Relaxed surfaces of B (R-3m)

Miller indices refer to the conventional cell with roughly a = 4.9 Å, c = 12.6 Å. A slab's termination, or an adsorbate's site, needn't be the most stable one. Unless it was free, the lattice is the bulk crystal's, which may come from another functional.

A (10-11) slab (B36), relaxed in r2SCAN:
36
Lattice="4.8987 0 0 -2.4493 4.4047 0 0 0 24.1745" pbc="T T F"
B 2.449 0.733 6.751
B 2.449 2.314 6.794
B 0.918 1.531 7.184
B 3.981 1.531 7.184
B 1.562 0.063 8.048
B 3.336 0.063 8.048
B -1.575 2.96 8.1
B 1.575 2.96 8.1
B 1.006 1.5 8.982
B 3.893 1.5 8.982
B 2.449 0.56 9.466
B 2.449 2.337 9.556
B 0 2.058 10.61
B 0 3.844 10.701
B -1.439 2.9 11.198
B 1.439 2.9 11.198
B 0.871 1.434 12.051
B 4.028 1.434 12.051
B -0.871 4.333 12.124
B 0.871 4.333 12.124
B -1.439 2.867 12.976
B 1.439 2.867 12.976
B 0 1.922 13.473
B 0 3.708 13.564
B 2.449 3.429 14.619
B 0 0.802 14.708
B -1.006 4.266 15.192
B 1.006 4.266 15.192
B 0.887 1.299 16.126
B 4.012 1.299 16.126
B 1.575 2.807 16.074
B 3.323 2.807 16.074
B -0.918 4.236 16.991
B 0.918 4.236 16.991
B 0 0.629 17.424
B 2.449 3.453 17.381

A (10-14) slab (B60), relaxed in r2SCAN:
60
Lattice="4.8987 0 0 0 7.0283 0 0 0 24.9065" pbc="T T F"
B 0 3.52 6.379
B 0.934 5.079 6.711
B 3.964 5.079 6.711
B 1.611 3.375 6.787
B 3.288 3.375 6.787
B 2.449 6.003 6.751
B 0.918 2.612 8.194
B 3.98 2.612 8.194
B 2.449 6.998 8.171
B 1.422 4.304 8.287
B 3.476 4.304 8.287
B 0 5.333 8.252
B 1.571 1.281 9.003
B 3.328 1.281 9.003
B 0 3.709 9.152
B 1.005 6.617 9.203
B 3.894 6.617 9.203
B 2.449 5.594 9.266
B 1.005 0.608 10.637
B 3.894 0.608 10.637
B 2.449 1.622 10.594
B 0 3.502 10.787
B 1.579 5.933 10.761
B 3.32 5.933 10.761
B 2.449 0.118 11.622
B 0 1.989 11.697
B 1.448 3.025 11.708
B 3.45 3.025 11.708
B 0.871 4.733 11.672
B 4.028 4.733 11.672
B 0.871 2.296 13.235
B 4.028 2.296 13.235
B 1.448 4.003 13.198
B 3.45 4.003 13.198
B 0 5.039 13.21
B 2.449 6.91 13.285
B 1.579 1.096 14.145
B 3.32 1.096 14.145
B 0 3.526 14.119
B 2.449 5.406 14.313
B 1.005 6.421 14.27
B 3.894 6.421 14.27
B 2.449 1.435 15.64
B 1.005 0.412 15.704
B 3.894 0.412 15.704
B 0 3.319 15.754
B 1.571 5.748 15.904
B 3.328 5.748 15.904
B 1.422 2.724 16.62
B 3.476 2.724 16.62
B 2.449 0.03 16.736
B 0 1.695 16.654
B 0.918 4.416 16.712
B 3.98 4.416 16.712
B 1.611 3.653 18.12
B 3.288 3.653 18.12
B 2.449 1.026 18.155
B 0.934 1.949 18.195
B 3.964 1.949 18.195
B 0 3.508 18.528

A (10-14) slab (B60), relaxed in r2SCAN:
60
Lattice="4.8987 0 0 0 7.0283 0 0 0 24.9065" pbc="T T F"
B 0 3.42 6.502
B 0.958 5.046 6.723
B 3.941 5.046 6.723
B 1.614 3.388 6.82
B 3.285 3.388 6.82
B 2.449 5.996 6.758
B 0.923 2.6 8.178
B 3.976 2.6 8.178
B 0 5.33 8.239
B 2.449 6.997 8.177
B 1.417 4.306 8.297
B 3.482 4.306 8.297
B 1.57 1.279 9.007
B 3.329 1.279 9.007
B 0 3.701 9.156
B 1.009 6.62 9.205
B 3.89 6.62 9.205
B 2.449 5.6 9.27
B 1.007 0.608 10.638
B 3.892 0.608 10.638
B 2.449 1.623 10.596
B 0 3.495 10.79
B 1.577 5.934 10.758
B 3.322 5.934 10.758
B 2.449 0.119 11.621
B 0 1.986 11.703
B 1.448 3.023 11.711
B 3.45 3.023 11.711
B 0.871 4.731 11.668
B 4.027 4.731 11.668
B 0.871 2.297 13.238
B 4.027 2.297 13.238
B 1.448 4.005 13.196
B 3.45 4.005 13.196
B 0 5.042 13.204
B 2.449 6.909 13.285
B 1.577 1.094 14.148
B 3.322 1.094 14.148
B 0 3.534 14.117
B 2.449 5.405 14.311
B 1.007 6.42 14.269
B 3.892 6.42 14.269
B 2.449 1.428 15.637
B 1.009 0.408 15.702
B 3.89 0.408 15.702
B 0 3.328 15.75
B 1.57 5.749 15.9
B 3.329 5.749 15.9
B 1.417 2.722 16.609
B 3.482 2.722 16.609
B 2.449 0.031 16.729
B 0 1.698 16.668
B 0.923 4.428 16.728
B 3.976 4.428 16.728
B 2.449 1.033 18.148
B 1.614 3.641 18.087
B 3.285 3.641 18.087
B 0.958 1.982 18.184
B 3.941 1.982 18.184
B 0 3.609 18.405

A (10-11) slab (B108), relaxed in r2SCAN with the first 42 atoms held:
108
Lattice="5.0399 0 0 2.1023 12.8438 0 0 0 25.2334" pbc="T T F"
B 4.182 3.279 10.608
B 1.523 7.561 10.608
B 3.904 11.842 10.608
B 0.704 2.411 10.699
B 3.084 6.692 10.699
B 5.465 10.974 10.699
B 4.217 1.61 11.201
B 5.619 4.13 11.201
B 1.558 5.891 11.201
B 2.96 8.412 11.201
B 3.939 10.172 11.201
B 5.341 12.693 11.201
B 1.677 0.064 12.048
B 3.211 2.823 12.048
B 4.058 4.345 12.048
B 5.592 7.104 12.048
B 6.438 8.626 12.048
B 2.933 11.386 12.048
B 0.704 1.415 12.127
B 1.55 2.937 12.127
B 3.084 5.696 12.127
B 3.931 7.218 12.127
B 5.465 9.978 12.127
B 6.311 11.499 12.127
B 4.182 1.63 12.973
B 5.584 4.15 12.973
B 1.523 5.911 12.973
B 2.925 8.431 12.973
B 3.904 10.192 12.973
B 5.305 12.713 12.973
B 4.058 3.349 13.476
B 1.399 7.63 13.476
B 3.779 11.911 13.476
B 0.579 2.48 13.567
B 2.96 6.762 13.567
B 5.341 11.043 13.567
B 4.182 0.477 14.626
B 1.523 4.758 14.626
B 3.904 9.039 14.626
B 3.084 3.89 14.717
B 5.465 8.171 14.717
B 2.806 12.452 14.717
B 3.203 0.984 6.796
B 1.816 1.753 6.752
B 2.971 9.586 6.802
B 6.626 10.357 6.76
B 4.939 5.662 7.079
B 1.784 0.048 7.202
B 3.242 2.678 7.162
B 1.555 8.656 7.178
B 3.011 11.289 7.204
B 4.077 4.203 7.307
B 5.74 7.143 7.301
B 1.628 2.894 8.002
B 5.651 4.236 8.044
B 3.216 5.528 7.981
B 1.532 5.797 8.006
B 4.169 7.143 8.021
B 0.794 1.323 8.054
B 4.187 1.438 8.105
B 3.14 8.475 8.074
B 5.609 9.911 8.058
B 3.961 10.024 8.114
B 6.458 11.45 8.072
B 5.451 12.765 8.119
B 1.792 0.155 8.987
B 3.179 2.668 8.96
B 4.17 4.405 9.041
B 5.619 6.945 9.038
B 1.563 8.712 8.974
B 2.943 11.223 8.994
B 4.035 6.15 9.448
B 1.668 1.882 9.453
B 5.639 5.261 9.542
B 6.469 10.422 9.479
B 3.217 1.009 9.557
B 2.987 9.553 9.556
B 0.597 1.334 15.217
B 1.565 3.091 15.211
B 2.95 5.61 15.211
B 3.907 7.374 15.224
B 5.339 9.9 15.17
B 6.306 11.651 15.164
B 3.796 10.087 16.041
B 3.23 0.011 16.088
B 1.564 0.152 16.138
B 4.101 1.527 16.133
B 5.598 4.298 16.103
B 1.391 5.828 16.124
B 2.933 8.574 16.095
B 6.31 8.721 16.138
B 2.779 11.458 16.088
B 3.101 2.877 16.172
B 3.944 4.426 16.154
B 5.43 7.175 16.182
B 0.66 1.445 17.03
B 1.506 3.034 17.006
B 2.961 5.696 17.007
B 3.8 7.281 17.03
B 5.366 10.031 16.954
B 6.231 11.547 16.956
B 4.336 0.378 17.355
B 1.549 4.736 17.438
B 5.177 8.35 17.371
B 2.931 3.982 17.484
B 3.778 9.217 17.574
B 2.785 12.352 17.618
B 3.279 10.783 17.762
